Relaxed structures from a DFT study of these cases:
- an O vacancy with added N near the interface of amorphous HfO2 on amorphous InGa3Zn2O8
- an O vacancy near the interface of amorphous HfO2 on amorphous InGa3Zn2O8

They can include metastable forms and reference structures, such as a clean host or a free molecule. Learned potentials proposed many of the starting structures, and made any amorphous part.

A periodic cell (Ga30Hf40In10NO159Zn20, charge +2, net moment 1 μB), relaxed in r2SCAN:
260
Lattice="11 0 0 0 11 0 0 0 25.96" pbc="T T T"
O 6.325 8.405 0.008
Ga 0.888 4.867 0.217
O 0.614 1.331 0.383
Ga 1.829 9.353 0.571
O 4.526 5.754 0.742
O 4.321 10.993 0.671
O 0.6 8.012 0.816
O 3.477 8.472 0.932
Zn 4.767 1.9 0.98
O 10.28 5.847 0.98
In 9.698 2.474 1.087
O 7.709 9.967 1.353
O 1.832 5.528 1.724
O 7.2 5.889 1.705
Zn 7.287 0.863 1.754
Zn 7.099 7.985 1.79
In 9.788 9.837 1.865
Zn 5.726 4.586 2.03
O 1.014 10.356 1.957
Ga 1.383 1.31 2.116
Ga 4.533 9.786 2.109
O 3.142 2.032 2.159
O 6.204 2.632 2.176
Ga 0.494 6.799 2.309
O 0.588 3.062 2.394
In 3.474 6.792 2.439
O 9.07 7.816 2.373
O 9.357 0.883 2.471
Ga 8.888 5.617 2.55
O 8.877 3.731 2.602
Zn 2.606 3.846 2.673
O 5.272 8.092 2.865
O 5.788 0.068 3.009
O 1.688 7.888 3.209
O 4.248 4.856 3.327
O 3.362 10.216 3.482
O 10.559 5.82 3.6
Zn 4.098 1.069 3.676
Zn 7.483 2.926 3.677
Ga 1.543 9.715 3.735
Ga 0.146 4.094 3.888
O 1.162 0.792 4.053
O 10.235 9.693 4.109
O 8.105 6.086 4.297
In 10.056 0.849 4.498
In 9.009 7.966 4.519
Ga 6.71 10.654 4.523
O 1.867 4.329 4.614
Ga 5.458 7.837 4.725
O 3.546 6.907 4.752
O 7.069 8.895 4.789
O 7.967 1.038 4.907
O 10.233 2.982 5.047
Ga 3.529 5.046 5.061
O 3.716 2.143 5.178
O 6.636 3.597 5.248
O 1.612 9.361 5.597
Ga 7.264 5.252 5.661
O 5.84 6.392 5.812
In 1.924 1.437 5.925
O 5.819 0.279 6.018
Ga 2.71 7.992 5.979
Zn 5.02 2.972 6.252
O 4.495 8.714 6.285
O 9.68 7.919 6.505
Zn 10.91 9.402 6.496
O 10.851 0.452 6.567
Ga 7.411 1.243 6.709
Ga 10.375 3.395 6.818
O 3.743 4.59 6.884
Ga 4.642 10.384 7.098
O 2.974 0.172 7.302
O 1.136 2.866 7.267
O 10.801 5.117 7.262
O 8.16 5.213 7.306
Zn 1.732 5.1 7.381
O 1.996 7.111 7.409
Zn 5.402 7.269 7.448
O 9.054 2.342 7.617
O 6.27 2.363 7.632
Ga 9.553 6.453 7.587
O 8.272 10.804 7.623
Ga 9.891 0.588 8.195
O 7.047 7.718 8.382
Ga 7.392 9.482 8.589
O 0.165 9.819 8.59
O 5.685 10.303 8.64
In 7.652 3.667 8.736
Ga 1.979 10.38 8.659
Ga 4.159 4.677 8.917
Zn 1.719 2.593 9.019
O 4.385 6.68 8.963
O 3.758 2.835 9.115
O 3.231 9.123 9.116
Zn 5.451 1.53 9.221
Ga 2.574 7.279 9.203
O 9.875 7.004 9.357
O 5.973 4.709 9.476
O 2.326 5.313 9.463
O 1.859 0.725 9.874
O 9.879 0.993 10.028
Ga 10.567 8.693 10.011
In 6.272 6.704 10.145
O 8.627 9.466 10.062
O 7.09 2.143 10.18
Ga 4.431 9.826 10.413
O 8.762 4.252 10.49
O 1.236 7.777 10.467
O 4.69 0.59 10.694
O 1.184 3.071 10.81
Ga 9.597 5.858 10.807
Ga 8.288 1.045 10.98
O 5.917 8.785 10.968
Zn 0.471 0.426 11.131
In 3.277 2.014 11.132
Ga 1.883 4.843 11.285
N 8.086 6.807 11.515
O 3.54 4.037 11.626
Ga 7.578 9.25 11.573
O 0.063 5.266 11.686
O 10.992 9.569 11.733
Zn 7.4 3.577 11.77
O 5.149 6.444 11.865
O 3.467 9.18 11.951
In 10.48 3.039 12.208
O 7.428 10.907 12.233
Ga 1.345 8.089 12.367
O 8.565 2.091 12.508
O 8.099 7.729 12.503
Ga 4.796 4.874 12.595
Zn 4.984 8.125 12.708
O 2.17 6.347 12.77
O 0.267 1.156 12.934
O 3.132 1.14 12.966
O 6.121 3.732 13.126
O 1.252 3.688 13.441
O 10.774 7.458 13.402
Zn 10.392 10.381 13.425
Zn 3.232 10.278 13.498
O 9.627 4.29 13.736
Hf 0.264 5.521 13.847
Hf 7.392 0.958 14.119
O 2.116 8.615 14.124
Hf 1.893 2 14.236
O 4.265 5.235 14.356
O 4.949 7.982 14.633
O 8.845 10.742 14.611
Hf 3.152 6.886 14.684
O 5.727 1.873 15.018
Zn 9.712 7.831 14.956
O 6.176 10.481 15.148
O 0.211 10.37 15.165
O 8.571 2.174 15.33
Hf 5.336 3.808 15.271
O 1.65 5.67 15.328
O 2.967 10.94 15.334
O 3.195 2.896 15.541
O 10.089 5.912 15.626
Hf 8.925 4.188 15.709
O 7.055 4.921 15.655
O 0.715 1.815 15.875
O 8.133 8.091 15.983
Hf 9.964 0.79 16.086
Hf 6.184 8.684 16.202
Hf 1.606 9.417 16.154
Hf 4.72 0.526 16.289
O 2.706 7.621 16.584
O 10.957 8.06 16.708
O 0.007 4.006 16.971
Hf 0.677 6.127 17.072
Hf 1.893 2.955 17.228
O 4.686 9.658 17.244
O 5.3 3.944 17.251
O 5.506 7.118 17.42
O 9.897 10.37 17.553
O 6.012 1.077 17.743
O 8.455 4.273 17.682
O 3.52 1.726 17.88
O 9.601 1.825 17.863
Hf 6.783 5.494 17.87
Hf 8.99 8.505 17.852
O 2.125 10.108 17.898
O 2.186 4.824 18.015
O 7.237 9.516 18.025
Hf 3.706 8.025 18.393
O 1.073 1.765 18.69
O 8.174 6.794 18.666
Hf 10.089 3.623 18.847
Hf 5.28 2.734 18.909
O 10.757 5.734 18.873
O 1.712 7.518 19.02
Hf 10.206 0.459 19.245
Hf 2.716 0.453 19.37
Hf 6.589 10.987 19.401
O 6.157 4.642 19.555
O 3.912 6.386 19.616
O 10.116 8.361 19.564
O 7.005 2.051 19.855
Hf 1.822 5.616 19.928
O 3.593 9.405 19.956
O 4.693 0.922 20.052
O 8.506 10.762 20.141
O 8.874 4.484 20.22
O 0.853 10.694 20.188
O 0.754 3.919 20.319
Hf 9.463 6.435 20.441
O 9.897 2.076 20.478
O 4.154 3.419 20.459
Hf 0.887 8.707 20.545
O 6.258 9.8 21.059
O 2.377 1.576 21.166
Hf 4.771 5.301 21.206
Hf 7.646 3.285 21.319
O 0.411 6.734 21.287
O 8.103 7.668 21.331
Hf 0.589 2.334 21.546
O 2.706 5.61 21.741
Hf 4.437 9.04 21.854
Hf 8.21 9.605 21.878
O 5.343 7.18 22.005
O 10.343 9.439 21.981
Hf 4.211 2.003 22.055
O 6.649 4.893 22.055
O 2.34 8.425 22.052
O 9.148 5.657 22.435
O 6.233 2.148 22.517
O 4.218 10.95 22.531
O 4.247 3.978 22.924
O 8.704 2.832 22.983
Hf 7.284 6.665 22.955
Hf 1.68 6.771 23.084
O 0.467 0.951 23.247
O 0.492 3.499 23.154
O 7.311 8.682 23.543
O 8.75 10.763 23.532
Hf 10.744 10.165 23.795
Hf 9.664 4.404 23.92
O 0.402 8.209 23.987
O 4.301 8.911 24.015
O 3.194 1.716 24.055
Hf 7.114 2.198 24.419
O 3.143 6.365 24.407
O 0.358 5.797 24.527
O 5.836 5.972 24.489
Hf 3.948 10.849 24.566
O 6.092 0.299 24.669
Hf 1.284 2.199 24.686
O 8.566 6.475 24.709
Hf 4.158 4.492 24.808
O 1.93 10.294 24.972
O 8.078 3.88 25.156
Hf 7.542 9.984 25.182
O 5.446 3.014 25.422
Hf 10.238 7.36 25.406
Hf 4.68 7.466 25.366
O 2.356 3.835 25.515
O 9.654 9.406 25.549
O 10.704 3.513 25.556
Zn 7.244 5.473 25.814
O 8.197 1.246 25.907

A periodic cell (Ga30Hf40In10NO159Zn20, charge +1), relaxed in r2SCAN:
260
Lattice="11 0 0 0 11 0 0 0 25.96" pbc="T T T"
Ga 0.879 4.854 0.194
O 0.605 1.306 0.345
Ga 1.821 9.337 0.544
O 4.29 10.984 0.646
O 4.512 5.741 0.724
O 0.616 7.975 0.765
O 10.265 5.822 0.945
O 3.467 8.459 0.908
Zn 4.758 1.888 0.975
In 9.705 2.449 1.059
O 7.686 9.971 1.333
Zn 7.261 0.862 1.708
O 1.822 5.5 1.694
O 7.17 5.867 1.687
Zn 7.091 7.97 1.78
In 9.771 9.845 1.825
O 1.005 10.344 1.911
Ga 1.371 1.284 2.098
O 3.13 2.01 2.143
O 6.224 2.612 2.115
Zn 5.712 4.571 2.098
Ga 4.499 9.768 2.083
O 0.563 3.023 2.346
Ga 0.489 6.773 2.268
O 9.071 7.802 2.291
O 9.321 0.885 2.462
Ga 8.884 5.611 2.496
In 3.45 6.772 2.451
O 8.9 3.726 2.552
Zn 2.6 3.821 2.667
O 5.232 8.074 2.847
O 5.744 0.058 2.973
O 1.674 7.866 3.158
O 4.205 4.883 3.343
O 3.315 10.156 3.45
Zn 7.559 2.842 3.615
O 10.56 5.804 3.562
Zn 4.016 0.994 3.675
Ga 1.474 9.675 3.718
Ga 0.111 4.057 3.841
O 1.147 0.764 4.038
O 10.286 9.662 3.988
O 8.116 6.1 4.214
Ga 6.74 10.65 4.442
In 10.061 0.811 4.497
O 1.842 4.238 4.535
In 9.073 7.948 4.464
Ga 5.468 7.892 4.693
O 7.118 8.891 4.659
O 3.443 6.889 4.819
O 7.99 0.998 4.913
O 10.192 2.977 5.016
O 6.526 3.617 4.991
Ga 3.396 5.048 5.098
O 3.647 1.976 5.22
Ga 7.182 5.218 5.478
O 1.595 9.346 5.583
O 5.882 6.469 5.738
O 5.87 0.196 5.963
In 1.869 1.295 5.994
Ga 2.74 8.038 6.045
Zn 5.02 2.943 6.071
O 4.54 8.695 6.277
O 9.724 7.893 6.444
O 10.797 0.351 6.548
Zn 10.977 9.34 6.654
Ga 7.432 1.09 6.755
Ga 10.363 3.412 6.787
O 3.973 4.547 6.775
O 7.992 5.144 7.136
Ga 4.715 10.364 7.078
O 0.994 2.691 7.306
O 10.527 5.154 7.315
O 3.03 0.064 7.365
O 6.224 2.306 7.448
Zn 5.615 7.258 7.427
O 9.033 2.304 7.541
Ga 9.118 6.579 7.591
O 2.036 7.432 7.643
O 8.307 10.727 7.766
Zn 1.034 5.84 8.085
Ga 9.896 0.656 8.205
O 7.429 7.555 8.266
In 7.544 3.633 8.576
O 0.372 9.86 8.64
O 5.747 10.187 8.576
Ga 4.126 4.696 8.67
Ga 7.461 9.361 8.805
O 4.523 6.769 8.918
Ga 2.17 10.413 8.855
Zn 1.695 2.668 9.014
Zn 5.399 1.619 9.09
O 3.689 2.897 9.093
O 10.195 7.026 9.191
O 5.877 4.662 9.288
Ga 2.822 7.441 9.387
O 2.375 5.476 9.525
O 3.363 9.222 9.575
O 7.149 2.03 9.843
O 1.9 0.82 9.953
O 9.919 1.042 10.05
Ga 10.736 8.762 10.009
O 8.84 4.473 10.063
In 6.385 6.536 10.138
O 8.925 9.299 10.144
O 6.47 8.76 10.493
Ga 4.879 9.858 10.539
O 4.782 0.673 10.599
Ga 9.847 5.993 10.645
O 1.316 7.8 10.586
O 1.252 3.163 10.831
Ga 8.269 1.265 10.953
In 3.349 2.047 11.116
N 8.097 5.481 11.058
Zn 0.485 0.459 11.155
Ga 1.968 4.9 11.349
O 3.594 4.055 11.718
O 0.079 5.237 11.698
Ga 7.869 9.233 11.68
O 0.085 9.615 11.82
O 5.316 6.517 11.921
In 10.563 3.05 12.205
O 7.571 10.992 12.169
O 4.59 9.355 12.305
O 8.565 2.337 12.425
Ga 1.191 8.08 12.463
Zn 7.867 4.253 12.585
Ga 4.898 4.918 12.594
O 2.124 6.336 12.788
O 3.078 1.084 12.904
O 0.244 1.191 12.963
O 7.742 8.077 13.038
Zn 5.763 8.019 13.095
O 6.173 3.803 13.288
O 10.636 7.416 13.338
Zn 10.383 10.419 13.45
Zn 3.53 10.27 13.524
O 1.181 3.674 13.55
O 9.521 4.393 13.728
Hf 0.257 5.538 13.889
O 2.188 8.675 13.983
Hf 7.381 0.961 14.102
Hf 1.908 1.935 14.242
O 4.26 5.27 14.345
Zn 9.055 7.67 14.444
Hf 3.205 6.952 14.647
O 8.839 10.769 14.629
O 5 7.915 14.876
O 5.725 1.894 15.019
O 0.25 10.436 15.153
O 6.191 10.508 15.195
O 8.584 2.21 15.29
Hf 5.316 3.84 15.287
O 1.659 5.773 15.329
O 3.018 10.942 15.324
O 3.212 2.892 15.522
O 10.065 5.956 15.619
O 7.08 4.954 15.716
Hf 8.957 4.195 15.815
O 0.736 1.827 15.896
O 8.092 8.014 16.032
Hf 9.971 0.817 16.083
Hf 1.595 9.437 16.155
Hf 4.727 0.582 16.313
Hf 6.215 8.751 16.347
O 2.767 7.702 16.555
O 0.023 8.096 16.793
O 10.976 4.025 16.948
Hf 0.659 6.174 17.063
Hf 1.9 2.979 17.218
O 5.293 4 17.276
O 4.727 9.758 17.399
O 9.922 10.394 17.535
O 5.523 7.188 17.575
O 6.055 1.147 17.73
O 8.446 4.266 17.745
Hf 9.11 8.482 17.785
O 3.53 1.758 17.869
O 9.604 1.844 17.859
Hf 6.791 5.538 17.898
O 2.095 10.165 17.874
O 2.17 4.845 17.995
O 7.34 9.557 18.023
Hf 3.703 8.045 18.41
O 1.081 1.818 18.691
O 8.226 6.809 18.658
Hf 5.296 2.763 18.911
Hf 10.118 3.632 18.876
O 10.766 5.74 18.873
O 1.715 7.531 19.005
Hf 10.19 0.46 19.242
Hf 2.718 0.478 19.361
Hf 6.592 10.997 19.369
O 6.177 4.662 19.581
O 3.887 6.389 19.633
O 10.138 8.392 19.563
O 7.006 2.065 19.862
Hf 1.822 5.633 19.922
O 4.694 0.925 20.024
O 3.491 9.419 19.985
O 8.905 4.498 20.247
O 0.846 10.73 20.183
O 8.497 10.801 20.153
O 0.767 3.932 20.327
Hf 9.475 6.465 20.44
O 9.908 2.089 20.465
O 4.16 3.428 20.459
Hf 0.925 8.736 20.536
O 6.242 9.791 21.014
O 2.39 1.582 21.157
Hf 4.758 5.309 21.226
Hf 7.638 3.31 21.31
O 0.422 6.758 21.268
O 8.094 7.676 21.319
Hf 0.597 2.328 21.535
O 2.693 5.609 21.747
Hf 4.427 9.046 21.854
Hf 8.203 9.612 21.855
O 5.336 7.188 21.995
O 10.34 9.456 21.959
Hf 4.215 2.011 22.056
O 6.644 4.902 22.071
O 2.332 8.433 22.079
O 9.153 5.688 22.44
O 6.231 2.151 22.506
O 4.23 10.955 22.519
O 4.242 3.982 22.924
O 8.701 2.838 22.963
Hf 7.281 6.675 22.955
O 0.485 3.497 23.134
Hf 1.663 6.769 23.084
O 0.466 0.946 23.221
O 7.295 8.693 23.522
O 8.743 10.76 23.514
Hf 10.736 10.162 23.78
Hf 9.654 4.404 23.907
O 3.183 1.708 24.033
O 0.356 8.197 23.959
O 4.305 8.91 24.002
Hf 7.106 2.196 24.404
O 3.127 6.369 24.401
O 0.34 5.791 24.512
O 5.82 5.973 24.473
Hf 3.932 10.843 24.553
O 6.079 0.298 24.661
Hf 1.274 2.195 24.664
O 8.533 6.473 24.712
Hf 4.152 4.492 24.818
O 1.918 10.267 24.934
O 8.069 3.874 25.14
Hf 7.529 9.985 25.166
O 5.432 3.001 25.396
Hf 10.212 7.357 25.398
Hf 4.667 7.46 25.364
O 10.697 3.498 25.526
O 2.347 3.823 25.491
O 9.645 9.408 25.537
Zn 7.207 5.448 25.804
O 8.206 1.228 25.866
O 6.317 8.398 25.956

A periodic cell (Ga30Hf40In10NO159Zn20, charge +4, net moment 1 μB), relaxed in r2SCAN:
260
Lattice="11 0 0 0 11 0 0 0 25.96" pbc="T T T"
O 6.332 8.41 0.012
Ga 0.874 4.944 0.196
O 0.572 1.395 0.444
Ga 1.833 9.377 0.572
O 4.407 10.954 0.649
O 4.535 5.756 0.758
O 0.593 8.047 0.829
Zn 4.839 1.863 0.934
O 3.466 8.473 0.934
In 9.66 2.462 1.031
O 10.271 5.88 0.972
O 7.718 9.96 1.374
O 1.827 5.621 1.685
O 7.22 5.879 1.713
Zn 7.295 0.848 1.782
Zn 7.134 7.972 1.784
In 9.8 9.85 1.883
Zn 5.731 4.578 2.029
O 1.01 10.372 1.957
Ga 1.39 1.328 2.149
O 3.178 1.967 2.052
Ga 4.564 9.781 2.106
O 6.213 2.631 2.172
Zn 2.679 3.848 2.215
Ga 0.473 6.85 2.324
In 3.474 6.814 2.437
O 9.121 7.833 2.375
O 9.371 0.894 2.481
O 0.79 3.147 2.527
Ga 8.928 5.571 2.531
O 8.907 3.696 2.552
O 5.303 8.098 2.837
O 5.804 0.076 3.025
O 4.125 4.745 3.255
O 1.679 7.9 3.271
O 3.376 10.223 3.459
Zn 4.107 1.093 3.621
Zn 7.535 2.905 3.646
O 10.583 5.811 3.591
Ga 1.555 9.744 3.725
Ga 0.28 4.147 3.997
O 1.163 0.782 4.053
O 10.253 9.687 4.165
O 8.143 6.056 4.266
In 10.062 0.862 4.506
In 9.028 7.938 4.516
Ga 6.724 10.639 4.527
O 3.636 6.86 4.676
Ga 5.501 7.83 4.691
O 7.104 8.885 4.781
O 7.985 1.005 4.94
O 10.246 3.003 5.05
Ga 3.537 4.969 5.005
O 3.669 2.168 5.111
O 1.718 4.647 5.104
O 6.668 3.565 5.2
Ga 7.272 5.223 5.605
O 1.677 9.418 5.602
O 5.913 6.415 5.784
Ga 2.729 7.972 5.832
In 1.956 1.338 5.929
O 5.835 0.23 6.043
Zn 5.075 2.883 6.158
O 4.509 8.671 6.251
Zn 10.921 9.371 6.408
O 9.696 7.872 6.523
O 10.84 0.404 6.567
Ga 7.441 1.156 6.742
Ga 10.365 3.311 6.846
O 3.952 4.501 6.776
Zn 1.572 5.139 7.043
Ga 4.677 10.307 7.112
O 1.119 2.757 7.245
O 3.046 0.171 7.346
O 8.105 5.205 7.282
O 2.005 7.088 7.263
Zn 5.426 7.234 7.415
O 10.688 5.003 7.477
O 6.271 2.285 7.613
Ga 9.505 6.422 7.617
O 9.032 2.281 7.66
O 8.294 10.715 7.657
Ga 9.915 0.506 8.206
O 7.116 7.569 8.426
In 7.582 3.696 8.642
Ga 7.478 9.345 8.593
O 0.214 9.81 8.604
O 5.741 10.089 8.646
Ga 4.069 4.589 8.676
Ga 2.032 10.341 8.66
O 4.38 6.64 8.914
Zn 1.706 2.419 8.966
Ga 2.598 7.23 9.029
O 3.694 2.758 9.134
O 3.282 9.08 9.086
Zn 5.447 1.619 9.23
O 2.271 5.228 9.203
O 5.811 4.572 9.302
O 9.899 7.02 9.382
O 1.919 0.637 9.938
O 9.866 0.908 10.049
In 6.271 6.475 10.041
Ga 10.666 8.662 10.005
O 8.717 9.353 10.069
O 7.139 2.304 10.18
Ga 4.583 9.752 10.307
O 1.346 7.699 10.365
O 4.776 0.534 10.638
O 8.108 5.032 10.571
O 1.004 2.945 10.727
Ga 1.719 4.671 10.885
Ga 9.628 5.975 10.857
Ga 8.282 1.138 10.964
O 6.025 8.67 11.015
Zn 0.471 0.394 11.134
In 3.323 1.949 11.127
O 3.323 4.057 11.594
O 0.093 5.229 11.628
Ga 7.658 9.287 11.556
Zn 7.314 3.691 11.814
O 0.179 9.457 11.773
O 5.429 6.291 11.888
O 3.548 9.101 11.925
Ga 1.8 8.26 12.137
O 7.44 10.966 12.173
In 10.53 2.945 12.37
N 9.357 7.308 12.389
O 8.548 2.219 12.46
Ga 4.635 4.827 12.55
Zn 5.138 7.989 12.688
O 8.285 8 12.768
O 3.193 1.08 12.948
O 2.073 6.532 12.9
O 0.317 1.073 12.96
O 5.911 3.606 13.065
O 10.293 7.355 13.331
Zn 10.454 10.324 13.451
O 1.239 3.601 13.552
Zn 3.375 10.239 13.552
O 9.663 4.362 13.693
Hf 0.429 5.433 13.842
Hf 7.371 0.979 14.114
O 2.104 8.718 14.135
Hf 1.97 1.867 14.318
O 4.239 5.313 14.307
O 4.935 8.064 14.583
O 8.848 10.785 14.569
Hf 3.142 6.973 14.724
O 5.774 1.93 15.082
O 6.159 10.536 15.128
Hf 5.322 3.863 15.242
Zn 9.662 7.819 15.198
O 0.177 10.38 15.211
O 2.936 0.042 15.33
O 8.593 2.22 15.287
O 1.714 5.66 15.367
O 3.227 2.887 15.541
O 7.062 4.939 15.555
O 10.18 5.928 15.57
Hf 8.929 4.229 15.678
O 0.72 1.812 15.91
Hf 9.941 0.822 16.096
O 8.056 8.107 16.116
Hf 6.12 8.752 16.223
Hf 1.603 9.478 16.196
Hf 4.71 0.627 16.328
O 2.667 7.673 16.607
O 10.959 8.099 16.712
O 0.021 4.047 16.97
Hf 0.695 6.166 17.103
Hf 1.881 3.006 17.249
O 5.316 3.987 17.227
O 4.601 9.715 17.185
O 5.457 7.157 17.392
O 8.461 4.366 17.634
O 9.822 10.416 17.572
O 5.991 1.11 17.78
O 3.512 1.779 17.902
O 9.589 1.883 17.859
Hf 6.769 5.552 17.863
O 2.07 10.205 17.923
O 2.185 4.866 18.049
Hf 8.868 8.598 17.976
O 7.112 9.564 18.092
Hf 3.683 8.063 18.433
O 1.059 1.85 18.715
O 8.12 6.843 18.726
Hf 10.084 3.674 18.848
Hf 5.273 2.809 18.92
O 10.743 5.782 18.872
O 1.697 7.568 19.037
Hf 10.19 0.522 19.256
Hf 2.702 0.518 19.405
Hf 6.559 0.064 19.473
O 6.121 4.722 19.531
O 3.901 6.45 19.642
O 10.091 8.396 19.594
O 6.999 2.123 19.862
O 3.62 9.472 19.947
Hf 1.805 5.663 19.965
O 4.683 0.994 20.087
O 8.5 10.787 20.147
O 8.838 4.524 20.182
O 0.832 10.751 20.205
O 0.715 3.98 20.352
O 9.875 2.128 20.491
O 4.142 3.475 20.465
Hf 9.45 6.459 20.462
Hf 0.85 8.759 20.575
O 6.256 9.858 21.117
O 2.359 1.639 21.189
Hf 4.769 5.348 21.221
Hf 7.672 3.322 21.343
O 0.402 6.775 21.308
O 8.107 7.699 21.359
Hf 0.571 2.386 21.58
O 2.704 5.655 21.761
Hf 4.428 9.077 21.871
Hf 8.205 9.639 21.91
O 6.647 4.923 22.046
O 5.345 7.219 22.029
O 2.337 8.471 22.043
O 10.341 9.476 22.006
Hf 4.208 2.053 22.069
O 9.137 5.646 22.423
O 6.238 2.187 22.513
O 4.187 10.99 22.535
O 4.246 4.019 22.929
O 8.726 2.852 23
Hf 7.284 6.686 22.969
Hf 1.689 6.821 23.103
O 0.524 3.538 23.195
O 0.458 0.999 23.283
O 8.743 10.808 23.546
O 7.337 8.697 23.572
Hf 10.736 10.21 23.819
Hf 9.667 4.438 23.944
O 0.422 8.262 24.017
O 4.287 8.936 24.025
O 3.205 1.772 24.086
Hf 7.128 2.197 24.407
O 3.142 6.376 24.425
O 0.353 5.844 24.518
O 5.838 5.978 24.503
O 6.096 0.322 24.634
Hf 3.952 10.882 24.568
Hf 1.293 2.225 24.725
O 8.581 6.457 24.705
Hf 4.171 4.506 24.818
O 1.927 10.373 25.006
O 8.111 3.861 25.196
Hf 7.535 10.008 25.204
O 5.473 3.033 25.409
Hf 10.227 7.405 25.413
Hf 4.682 7.487 25.373
O 10.725 3.554 25.575
O 2.378 3.856 25.624
O 9.646 9.436 25.552
Zn 7.25 5.46 25.819
O 8.181 1.221 25.914
